Relaxed structures from a DFT study of As on N's site at the threading edge (a-type) dislocation in GaN (P63mc)

They can include metastable forms and reference structures, such as a clean host or a free molecule. Learned potentials proposed many of the starting structures, and made any amorphous part.

The defect in the perfect supercell (AsGa336N335), relaxed in r2SCAN:
672
Lattice="17.5099 -19.2996 0 20.6935 19.2996 0 0 0 10.3674" pbc="T T T"
Ga 17.509 -17.748 0.089
Ga 15.67 -14.561 0.089
Ga 19.35 -14.56 0.089
N 22.315 -14.697 1.946
N 11.129 -11.94 1.949
N 14.305 -11.925 1.946
N 17.51 -11.939 1.939
N 20.715 -11.924 1.945
N 23.891 -11.939 1.949
N 9.543 -9.186 1.949
N 12.723 -9.177 1.949
N 15.914 -9.183 1.948
N 19.105 -9.183 1.948
N 22.297 -9.177 1.949
N 25.477 -9.184 1.948
N 7.956 -6.432 1.949
N 11.137 -6.427 1.949
N 14.324 -6.428 1.948
N 17.51 -6.429 1.948
N 20.696 -6.428 1.948
N 23.883 -6.426 1.949
N 27.064 -6.43 1.949
N 30.245 -6.435 1.949
N 6.367 -3.679 1.948
N 9.549 -3.674 1.949
N 12.734 -3.674 1.949
N 15.918 -3.674 1.949
N 19.102 -3.674 1.949
N 22.287 -3.673 1.949
N 25.471 -3.673 1.949
N 28.653 -3.676 1.949
N 31.834 -3.68 1.948
N 1.6 -0.948 1.946
N 4.778 -0.925 1.948
N 7.961 -0.919 1.949
N 11.144 -0.918 1.949
N 14.327 -0.918 1.949
N 17.51 -0.918 1.949
N 20.694 -0.918 1.949
N 23.877 -0.918 1.949
N 27.06 -0.919 1.949
N 30.242 -0.921 1.948
N 33.424 -0.925 1.948
N 36.603 -0.948 1.945
N 3.19 1.835 1.939
N 6.374 1.839 1.948
N 9.556 1.838 1.948
N 12.738 1.838 1.949
N 15.92 1.838 1.949
N 19.102 1.837 1.949
N 22.284 1.837 1.949
N 25.466 1.838 1.949
N 28.648 1.838 1.948
N 31.829 1.838 1.948
N 35.013 1.834 1.939
N 7.976 4.599 1.949
N 11.152 4.596 1.949
N 14.331 4.594 1.949
N 17.511 4.593 1.949
N 20.692 4.593 1.949
N 23.872 4.594 1.949
N 27.051 4.595 1.949
N 30.227 4.598 1.949
N 33.398 4.602 1.945
N 15.92 7.349 1.949
N 19.101 7.349 1.949
N 22.283 7.349 1.949
N 9.56 7.356 1.948
N 12.739 7.352 1.949
N 25.464 7.351 1.949
N 28.644 7.354 1.949
N 11.147 10.111 1.949
N 14.328 10.106 1.949
N 17.51 10.104 1.949
N 20.692 10.103 1.949
N 23.875 10.104 1.949
N 27.057 10.107 1.949
N 15.916 12.858 1.949
N 19.1 12.856 1.949
N 22.285 12.857 1.949
N 25.469 12.859 1.949
N 17.505 15.607 1.949
N 20.693 15.608 1.949
N 23.881 15.607 1.949
N 17.51 -17.527 2.018
N 15.861 -14.671 2.018
N 19.158 -14.671 2.018
Ga 17.51 -15.623 2.528
Ga 14.282 -15.635 2.598
Ga 20.738 -15.634 2.598
Ga 12.721 -12.859 2.587
Ga 22.299 -12.858 2.587
Ga 15.906 -12.821 2.598
Ga 19.114 -12.821 2.598
Ga 11.135 -10.103 2.588
Ga 14.316 -10.091 2.59
Ga 17.51 -10.099 2.584
Ga 20.704 -10.09 2.589
Ga 23.885 -10.102 2.588
Ga 27.066 -10.107 2.588
Ga 28.654 -7.352 2.588
Ga 9.548 -7.349 2.588
Ga 12.729 -7.342 2.588
Ga 15.917 -7.345 2.587
Ga 19.103 -7.345 2.587
Ga 22.291 -7.341 2.588
Ga 25.473 -7.347 2.588
Ga 4.78 -4.604 2.588
Ga 7.959 -4.595 2.588
Ga 11.141 -4.59 2.588
Ga 14.326 -4.591 2.587
Ga 17.51 -4.591 2.587
Ga 20.695 -4.591 2.587
Ga 23.879 -4.59 2.588
Ga 27.061 -4.593 2.588
Ga 30.243 -4.597 2.587
Ga 3.193 -1.856 2.59
Ga 35.009 -1.857 2.59
Ga 6.371 -1.841 2.587
Ga 9.552 -1.837 2.588
Ga 12.736 -1.836 2.588
Ga 15.919 -1.836 2.588
Ga 19.102 -1.836 2.588
Ga 22.285 -1.836 2.588
Ga 25.468 -1.836 2.588
Ga 28.65 -1.839 2.587
Ga 31.832 -1.842 2.587
Ga 1.624 0.886 2.598
Ga 4.783 0.915 2.584
Ga 7.965 0.918 2.587
Ga 11.146 0.919 2.587
Ga 14.328 0.919 2.588
Ga 17.511 0.919 2.588
Ga 20.693 0.919 2.588
Ga 23.875 0.919 2.588
Ga 27.057 0.919 2.587
Ga 30.238 0.917 2.587
Ga 33.419 0.914 2.584
Ga 36.579 0.886 2.598
Ga 6.388 3.677 2.59
Ga 9.563 3.676 2.588
Ga 12.741 3.675 2.588
Ga 15.92 3.675 2.588
Ga 19.102 3.674 2.588
Ga 22.282 3.675 2.588
Ga 25.463 3.675 2.588
Ga 28.641 3.675 2.588
Ga 31.815 3.676 2.59
Ga 7.97 6.437 2.588
Ga 11.149 6.433 2.588
Ga 14.329 6.431 2.588
Ga 17.51 6.43 2.588
Ga 20.692 6.43 2.588
Ga 23.874 6.431 2.588
Ga 27.054 6.433 2.588
Ga 30.234 6.436 2.588
Ga 12.736 9.189 2.588
Ga 15.918 9.187 2.588
Ga 19.101 9.186 2.588
Ga 22.284 9.186 2.588
Ga 25.466 9.188 2.588
Ga 28.648 9.191 2.588
Ga 14.324 11.942 2.588
Ga 17.508 11.94 2.588
Ga 20.692 11.94 2.588
Ga 23.877 11.941 2.588
Ga 27.061 11.944 2.588
Ga 15.912 14.694 2.588
Ga 19.099 14.693 2.588
Ga 22.286 14.693 2.588
Ga 20.693 17.446 2.587
N 14.291 -15.637 4.535
N 17.51 -15.623 4.506
N 20.729 -15.637 4.535
N 12.727 -12.862 4.54
N 22.293 -12.861 4.54
N 15.912 -12.828 4.535
N 19.107 -12.828 4.535
N 11.137 -10.105 4.54
N 14.319 -10.095 4.542
N 17.51 -10.099 4.54
N 20.701 -10.095 4.541
N 23.883 -10.104 4.54
N 27.064 -10.107 4.54
N 28.653 -7.352 4.54
N 9.549 -7.35 4.541
N 12.731 -7.344 4.541
N 15.917 -7.345 4.54
N 19.103 -7.345 4.54
N 22.289 -7.343 4.54
N 25.472 -7.349 4.54
N 4.779 -4.602 4.541
N 7.96 -4.596 4.54
N 11.142 -4.591 4.541
N 14.326 -4.591 4.54
N 17.51 -4.591 4.54
N 20.694 -4.591 4.54
N 23.879 -4.59 4.54
N 27.061 -4.594 4.54
N 30.242 -4.597 4.54
N 3.191 -1.851 4.542
N 35.011 -1.851 4.542
N 6.371 -1.841 4.54
N 9.553 -1.837 4.54
N 12.736 -1.837 4.54
N 15.919 -1.836 4.54
N 19.102 -1.836 4.54
N 22.285 -1.836 4.54
N 25.468 -1.836 4.54
N 28.65 -1.839 4.54
N 31.832 -1.842 4.54
N 1.621 0.895 4.535
N 4.783 0.915 4.54
N 7.964 0.918 4.54
N 11.146 0.919 4.54
N 14.328 0.919 4.54
N 17.511 0.919 4.541
N 20.693 0.919 4.54
N 23.875 0.919 4.54
N 27.057 0.919 4.54
N 30.238 0.917 4.54
N 33.42 0.914 4.54
N 36.581 0.895 4.535
N 6.383 3.676 4.541
N 9.56 3.676 4.541
N 12.739 3.675 4.541
N 15.92 3.675 4.541
N 19.101 3.675 4.541
N 22.283 3.675 4.54
N 25.464 3.675 4.541
N 28.643 3.675 4.541
N 31.821 3.675 4.541
N 7.966 6.436 4.54
N 11.147 6.433 4.54
N 14.328 6.431 4.541
N 17.51 6.431 4.541
N 20.692 6.431 4.541
N 23.874 6.431 4.541
N 27.056 6.432 4.541
N 30.237 6.435 4.54
N 12.736 9.189 4.54
N 15.918 9.187 4.541
N 19.101 9.186 4.541
N 22.284 9.187 4.541
N 25.467 9.188 4.541
N 28.649 9.19 4.54
N 14.324 11.943 4.54
N 17.508 11.942 4.541
N 20.693 11.941 4.541
N 23.877 11.943 4.54
N 27.061 11.945 4.541
N 15.913 14.696 4.541
N 19.1 14.696 4.54
N 22.286 14.697 4.54
N 20.693 17.453 4.54
Ga 17.509 -17.5 5.093
Ga 15.884 -14.685 5.093
Ga 19.135 -14.684 5.093
Ga 22.304 -14.7 5.182
Ga 11.134 -11.943 5.178
Ga 14.313 -11.932 5.182
Ga 17.51 -11.935 5.188
Ga 20.707 -11.932 5.182
Ga 23.886 -11.942 5.178
Ga 9.546 -9.187 5.179
Ga 12.727 -9.181 5.179
Ga 15.916 -9.183 5.179
Ga 19.104 -9.183 5.178
Ga 22.293 -9.18 5.179
Ga 25.474 -9.186 5.179
Ga 7.957 -6.433 5.179
Ga 11.139 -6.428 5.179
Ga 14.325 -6.429 5.179
Ga 17.51 -6.429 5.179
Ga 20.695 -6.428 5.179
Ga 23.881 -6.427 5.179
Ga 27.063 -6.431 5.179
Ga 30.245 -6.435 5.179
Ga 6.368 -3.678 5.179
Ga 9.55 -3.674 5.179
Ga 12.734 -3.674 5.179
Ga 15.918 -3.674 5.179
Ga 19.102 -3.674 5.179
Ga 22.286 -3.673 5.179
Ga 25.47 -3.673 5.179
Ga 28.652 -3.676 5.179
Ga 31.834 -3.68 5.179
Ga 1.597 -0.937 5.182
Ga 4.779 -0.923 5.179
Ga 7.961 -0.919 5.179
Ga 11.144 -0.918 5.179
Ga 14.327 -0.918 5.179
Ga 17.51 -0.918 5.179
Ga 20.693 -0.918 5.179
Ga 23.877 -0.918 5.179
Ga 27.059 -0.919 5.179
Ga 30.241 -0.921 5.179
Ga 33.423 -0.924 5.179
Ga 36.605 -0.938 5.182
Ga 3.194 1.833 5.188
Ga 6.373 1.837 5.179
Ga 9.555 1.838 5.179
Ga 12.737 1.838 5.179
Ga 15.919 1.837 5.179
Ga 19.102 1.837 5.179
Ga 22.284 1.837 5.179
Ga 25.466 1.837 5.179
Ga 28.648 1.837 5.179
Ga 31.83 1.836 5.179
Ga 35.009 1.832 5.188
Ga 7.971 4.598 5.179
Ga 11.15 4.596 5.179
Ga 14.33 4.594 5.18
Ga 17.511 4.593 5.18
Ga 20.692 4.593 5.18
Ga 23.873 4.594 5.179
Ga 27.053 4.595 5.179
Ga 30.232 4.597 5.179
Ga 33.409 4.599 5.182
Ga 15.919 7.35 5.18
Ga 19.101 7.349 5.179
Ga 22.283 7.349 5.179
Ga 9.557 7.355 5.179
Ga 12.738 7.352 5.179
Ga 25.465 7.351 5.179
Ga 28.646 7.353 5.179
Ga 11.146 10.11 5.179
Ga 14.327 10.106 5.179
Ga 17.509 10.105 5.179
Ga 20.692 10.104 5.179
Ga 23.875 10.105 5.179
Ga 27.058 10.107 5.179
Ga 15.916 12.86 5.179
Ga 19.101 12.859 5.179
Ga 22.285 12.859 5.179
Ga 25.469 12.861 5.179
Ga 17.506 15.611 5.179
Ga 20.693 15.614 5.178
Ga 23.88 15.612 5.179
N 17.51 -17.52 7.029
N 15.867 -14.674 7.029
N 19.152 -14.674 7.029
N 22.304 -14.698 7.132
N 11.13 -11.941 7.131
N 14.311 -11.934 7.132
N 17.51 -11.948 7.143
N 20.708 -11.933 7.132
N 23.889 -11.94 7.131
N 9.544 -9.186 7.132
N 12.725 -9.18 7.131
N 15.917 -9.186 7.132
N 19.103 -9.186 7.132
N 22.295 -9.18 7.13
N 25.476 -9.185 7.132
N 7.956 -6.432 7.132
N 11.138 -6.428 7.132
N 14.325 -6.429 7.132
N 17.51 -6.429 7.132
N 20.695 -6.429 7.132
N 23.882 -6.427 7.132
N 27.064 -6.431 7.132
N 30.246 -6.434 7.132
N 6.367 -3.678 7.132
N 9.549 -3.674 7.132
N 12.734 -3.674 7.132
N 15.918 -3.674 7.132
N 19.102 -3.674 7.132
N 22.286 -3.674 7.132
N 25.471 -3.673 7.132
N 28.653 -3.676 7.132
N 31.835 -3.679 7.132
N 1.595 -0.938 7.132
N 4.777 -0.921 7.132
N 7.96 -0.919 7.132
N 11.144 -0.919 7.132
N 14.327 -0.918 7.132
N 17.51 -0.918 7.132
N 20.694 -0.919 7.132
N 23.877 -0.918 7.132
N 27.06 -0.919 7.132
N 30.242 -0.92 7.132
N 33.425 -0.922 7.132
N 36.607 -0.938 7.132
N 3.182 1.839 7.143
N 6.37 1.838 7.132
N 9.554 1.838 7.132
N 12.737 1.838 7.132
N 15.919 1.837 7.132
N 19.102 1.837 7.132
N 22.284 1.837 7.132
N 25.466 1.838 7.132
N 28.649 1.838 7.132
N 31.833 1.837 7.132
N 35.021 1.839 7.143
N 7.972 4.599 7.13
N 11.15 4.596 7.132
N 14.33 4.594 7.132
N 17.511 4.593 7.132
N 20.692 4.593 7.132
N 23.873 4.594 7.132
N 27.053 4.595 7.132
N 30.231 4.598 7.13
N 33.409 4.601 7.132
N 15.92 7.35 7.132
N 19.101 7.349 7.132
N 22.283 7.349 7.132
N 9.559 7.355 7.132
N 12.739 7.352 7.132
N 25.464 7.351 7.132
N 28.645 7.354 7.132
N 11.147 10.111 7.132
N 14.327 10.106 7.132
N 17.51 10.104 7.132
N 20.692 10.104 7.132
N 23.875 10.105 7.132
N 27.057 10.108 7.132
N 15.917 12.859 7.132
N 19.1 12.857 7.132
N 22.285 12.857 7.132
N 25.468 12.86 7.132
N 17.506 15.61 7.131
N 20.693 15.609 7.131
N 23.879 15.611 7.13
Ga 17.509 -15.623 7.43
Ga 14.319 -15.612 7.759
Ga 20.7 -15.611 7.76
Ga 12.722 -12.859 7.769
Ga 15.904 -12.866 7.76
Ga 19.115 -12.866 7.759
Ga 22.298 -12.858 7.769
Ga 11.136 -10.103 7.77
Ga 14.318 -10.095 7.768
Ga 17.51 -10.105 7.774
Ga 20.702 -10.095 7.767
Ga 23.884 -10.102 7.77
Ga 27.066 -10.107 7.771
Ga 28.654 -7.352 7.771
Ga 9.548 -7.349 7.771
Ga 12.73 -7.344 7.77
Ga 15.918 -7.347 7.771
Ga 19.102 -7.347 7.771
Ga 22.29 -7.343 7.77
Ga 25.473 -7.348 7.771
Ga 4.779 -4.603 7.77
Ga 7.959 -4.595 7.771
Ga 11.141 -4.591 7.771
Ga 14.326 -4.592 7.771
Ga 17.51 -4.592 7.771
Ga 20.694 -4.592 7.771
Ga 23.879 -4.59 7.771
Ga 27.062 -4.593 7.771
Ga 30.243 -4.597 7.771
Ga 3.19 -1.851 7.768
Ga 35.012 -1.852 7.767
Ga 6.369 -1.839 7.771
Ga 9.552 -1.837 7.771
Ga 12.736 -1.837 7.771
Ga 15.919 -1.837 7.771
Ga 19.102 -1.837 7.771
Ga 22.285 -1.836 7.771
Ga 25.469 -1.836 7.771
Ga 28.651 -1.838 7.771
Ga 31.833 -1.841 7.771
Ga 1.584 0.907 7.76
Ga 4.778 0.918 7.774
Ga 7.963 0.919 7.771
Ga 11.146 0.919 7.771
Ga 14.328 0.919 7.771
Ga 17.511 0.919 7.771
Ga 20.693 0.919 7.771
Ga 23.875 0.919 7.771
Ga 27.058 0.919 7.771
Ga 30.241 0.918 7.771
Ga 33.425 0.917 7.774
Ga 36.618 0.907 7.76
Ga 6.383 3.677 7.767
Ga 9.561 3.676 7.77
Ga 12.74 3.675 7.771
Ga 15.92 3.675 7.771
Ga 19.102 3.674 7.771
Ga 22.283 3.675 7.771
Ga 25.463 3.675 7.771
Ga 28.643 3.676 7.77
Ga 31.821 3.676 7.767
Ga 7.969 6.436 7.77
Ga 11.148 6.433 7.771
Ga 14.329 6.431 7.771
Ga 17.51 6.431 7.771
Ga 20.692 6.43 7.771
Ga 23.874 6.431 7.771
Ga 27.055 6.432 7.771
Ga 30.235 6.435 7.77
Ga 12.736 9.189 7.771
Ga 15.918 9.187 7.771
Ga 19.101 9.186 7.771
Ga 22.284 9.186 7.771
Ga 25.466 9.188 7.771
Ga 28.648 9.191 7.771
Ga 14.325 11.943 7.771
Ga 17.508 11.941 7.771
Ga 20.693 11.94 7.771
Ga 23.877 11.941 7.771
Ga 27.06 11.944 7.771
Ga 15.914 14.696 7.77
Ga 19.099 14.694 7.77
Ga 22.286 14.695 7.77
Ga 20.693 17.447 7.769
N 14.222 -15.614 9.719
As 17.51 -15.623 9.695
N 20.798 -15.613 9.719
N 12.708 -12.851 9.724
N 22.312 -12.85 9.724
N 15.858 -12.781 9.719
N 19.162 -12.78 9.719
N 11.132 -10.098 9.724
N 14.305 -10.061 9.719
N 17.51 -10.096 9.726
N 20.715 -10.061 9.719
N 23.888 -10.097 9.724
N 27.067 -10.106 9.724
N 28.654 -7.352 9.724
N 9.548 -7.347 9.724
N 12.726 -7.332 9.723
N 15.918 -7.341 9.724
N 19.103 -7.341 9.724
N 22.294 -7.332 9.723
N 25.473 -7.346 9.724
N 4.786 -4.612 9.723
N 7.961 -4.595 9.724
N 11.141 -4.588 9.724
N 14.326 -4.589 9.724
N 17.51 -4.589 9.724
N 20.694 -4.589 9.724
N 23.88 -4.586 9.724
N 27.061 -4.593 9.724
N 30.241 -4.598 9.724
N 3.213 -1.88 9.719
N 34.989 -1.881 9.719
N 6.375 -1.842 9.724
N 9.554 -1.837 9.724
N 12.736 -1.836 9.724
N 15.919 -1.836 9.724
N 19.102 -1.835 9.724
N 22.285 -1.835 9.724
N 25.468 -1.836 9.724
N 28.648 -1.839 9.724
N 31.828 -1.844 9.724
N 1.635 0.824 9.72
N 36.567 0.824 9.719
N 4.786 0.914 9.726
N 7.968 0.916 9.724
N 11.148 0.918 9.724
N 14.329 0.919 9.724
N 17.511 0.919 9.724
N 20.693 0.919 9.724
N 23.874 0.919 9.724
N 27.055 0.918 9.724
N 30.235 0.915 9.724
N 33.417 0.913 9.726
N 6.419 3.672 9.719
N 9.572 3.674 9.723
N 12.744 3.675 9.724
N 15.921 3.675 9.724
N 19.101 3.674 9.724
N 22.281 3.674 9.724
N 25.459 3.674 9.724
N 28.631 3.674 9.723
N 31.784 3.67 9.719
N 7.975 6.437 9.724
N 11.151 6.433 9.724
N 14.33 6.431 9.724
N 17.51 6.43 9.724
N 20.692 6.43 9.724
N 23.873 6.431 9.724
N 27.052 6.432 9.724
N 30.229 6.436 9.724
N 12.736 9.188 9.724
N 15.918 9.186 9.724
N 19.101 9.185 9.724
N 22.284 9.185 9.724
N 25.466 9.187 9.724
N 28.647 9.191 9.724
N 14.322 11.94 9.724
N 17.507 11.938 9.724
N 20.692 11.938 9.724
N 23.878 11.939 9.724
N 27.063 11.942 9.724
N 15.906 14.686 9.723
N 19.097 14.688 9.724
N 22.289 14.688 9.724
N 20.693 17.43 9.724
Ga 22.366 -14.693 10.359
Ga 11.12 -11.935 10.363
Ga 14.277 -11.882 10.359
Ga 17.51 -11.943 10.353
Ga 20.743 -11.881 10.359
Ga 23.9 -11.933 10.363
Ga 9.541 -9.184 10.363
Ga 12.715 -9.164 10.363
Ga 15.916 -9.178 10.361
Ga 19.104 -9.178 10.361
Ga 22.305 -9.163 10.363
Ga 25.479 -9.182 10.363
Ga 7.956 -6.432 10.363
Ga 11.136 -6.422 10.363
Ga 14.324 -6.426 10.362
Ga 17.51 -6.426 10.362
Ga 20.696 -6.426 10.362
Ga 23.885 -6.421 10.363
Ga 27.065 -6.43 10.363
Ga 30.245 -6.435 10.363
Ga 6.369 -3.68 10.362
Ga 9.55 -3.673 10.363
Ga 12.734 -3.673 10.363
Ga 15.918 -3.672 10.363
Ga 19.102 -3.672 10.363
Ga 22.286 -3.672 10.363
Ga 25.471 -3.672 10.363
Ga 28.652 -3.676 10.363
Ga 31.832 -3.681 10.362
Ga 1.623 -0.994 10.359
Ga 36.58 -0.995 10.359
Ga 4.783 -0.926 10.362
Ga 7.963 -0.92 10.363
Ga 11.145 -0.919 10.363
Ga 14.328 -0.918 10.363
Ga 17.511 -0.918 10.363
Ga 20.693 -0.918 10.363
Ga 23.876 -0.918 10.363
Ga 27.059 -0.919 10.363
Ga 30.239 -0.922 10.362
Ga 33.419 -0.927 10.361
Ga 3.187 1.837 10.353
Ga 6.378 1.836 10.361
Ga 9.558 1.837 10.362
Ga 12.739 1.838 10.363
Ga 15.92 1.837 10.363
Ga 19.102 1.837 10.363
Ga 22.283 1.837 10.363
Ga 25.465 1.837 10.363
Ga 28.645 1.837 10.362
Ga 31.825 1.834 10.361
Ga 35.016 1.836 10.353
Ga 7.992 4.599 10.363
Ga 11.157 4.596 10.363
Ga 14.332 4.594 10.363
Ga 17.511 4.593 10.363
Ga 20.692 4.593 10.363
Ga 23.871 4.593 10.363
Ga 27.047 4.595 10.363
Ga 30.212 4.598 10.363
Ga 33.347 4.605 10.359
Ga 15.92 7.349 10.363
Ga 19.101 7.348 10.363
Ga 22.282 7.349 10.363
Ga 9.563 7.357 10.363
Ga 12.74 7.351 10.363
Ga 25.463 7.35 10.363
Ga 28.641 7.355 10.363
Ga 11.148 10.111 10.363
Ga 14.327 10.104 10.363
Ga 17.509 10.102 10.363
Ga 20.692 10.102 10.363
Ga 23.875 10.103 10.363
Ga 27.057 10.107 10.363
Ga 15.913 12.853 10.363
Ga 19.1 12.853 10.363
Ga 22.285 12.853 10.363
Ga 25.472 12.855 10.363
Ga 17.497 15.593 10.364
Ga 20.693 15.596 10.363
Ga 23.889 15.594 10.363
